Relaxed surfaces of CoSi (P21/c)

Miller indices refer to the conventional cell with roughly a = 4.4 Å, b = 4.4 Å, c = 5.2 Å, beta = 120.0°. A slab's termination, or an adsorbate's site, needn't be the most stable one. Unless it was free, the lattice is the bulk crystal's, which may come from another functional.

A (10-1) slab (12 Co and 12 Si atoms), relaxed in r2SCAN:
24
Lattice="4.3369 0 0 0 4.8689 0 0 0 24.3935" pbc="T T F"
Si 2.765 4.067 7.04
Co 2.811 1.631 7.142
Si 0.653 2.386 7.227
Co 0.598 4.864 7.393
Co 3.685 3.208 9.014
Si 3.692 0.845 9.083
Si 1.521 4.008 9.278
Co 1.525 1.638 9.415
Co 2.811 4.838 11.003
Si 2.823 2.463 11.081
Si 0.647 0.748 11.316
Co 0.647 3.245 11.389
Co 3.689 1.585 13.004
Si 3.69 4.082 13.077
Si 1.514 2.368 13.312
Co 1.526 4.862 13.39
Co 2.812 3.193 14.978
Si 2.816 0.823 15.115
Si 0.645 3.986 15.311
Co 0.652 1.622 15.38
Co 3.739 4.835 17.001
Si 3.684 2.445 17.166
Co 1.526 3.2 17.251
Si 1.572 0.764 17.354
